Relaxed crystal structures

KNi2Sb2 (I4/mmm), relaxed in r2SCAN+rVV10:
{"group": "I4/mmm", "cell": {"a": 3.581, "c": 17.442}, "sites": [["K", "2a", 0, 0, 0], ["Ni", "4d", 0, 0.5, 0.25], ["Sb", "4e", 0, 0, 0.3527]]}

Cu2TlSb2 (I4/mmm), relaxed in r2SCAN:
{"group": "I4/mmm", "cell": {"a": 3.602, "c": 17.724}, "sites": [["Tl", "2a", 0, 0, 0], ["Cu", "4d", 0, 0.5, 0.25], ["Sb", "4e", 0, 0, 0.3603]]}

Zn2TlSb2 (I4/mmm), relaxed in r2SCAN:
{"group": "I4/mmm", "cell": {"a": 4.075, "c": 15.961}, "sites": [["Tl", "2a", 0, 0, 0], ["Zn", "4d", 0, 0.5, 0.25], ["Sb", "4e", 0, 0, 0.3628]]}

BaCu2Sb2 (I4/mmm), relaxed in r2SCAN:
{"group": "I4/mmm", "cell": {"a": 4.619, "c": 11.362}, "sites": [["Ba", "2a", 0, 0, 0], ["Cu", "4d", 0, 0.5, 0.25], ["Sb", "4e", 0, 0, 0.3636]]}

Cu2TlSb2 (I4/mmm), relaxed in r2SCAN+rVV10:
{"group": "I4/mmm", "cell": {"a": 3.579, "c": 17.502}, "sites": [["Tl", "2a", 0, 0, 0], ["Cu", "4d", 0, 0.5, 0.25], ["Sb", "4e", 0, 0, 0.3617]]}

NaCu2Sb2 (I4/mmm), relaxed in r2SCAN+rVV10:
{"group": "I4/mmm", "cell": {"a": 3.517, "c": 16.945}, "sites": [["Na", "2a", 0, 0, 0], ["Cu", "4d", 0, 0.5, 0.25], ["Sb", "4e", 0, 0, 0.368]]}
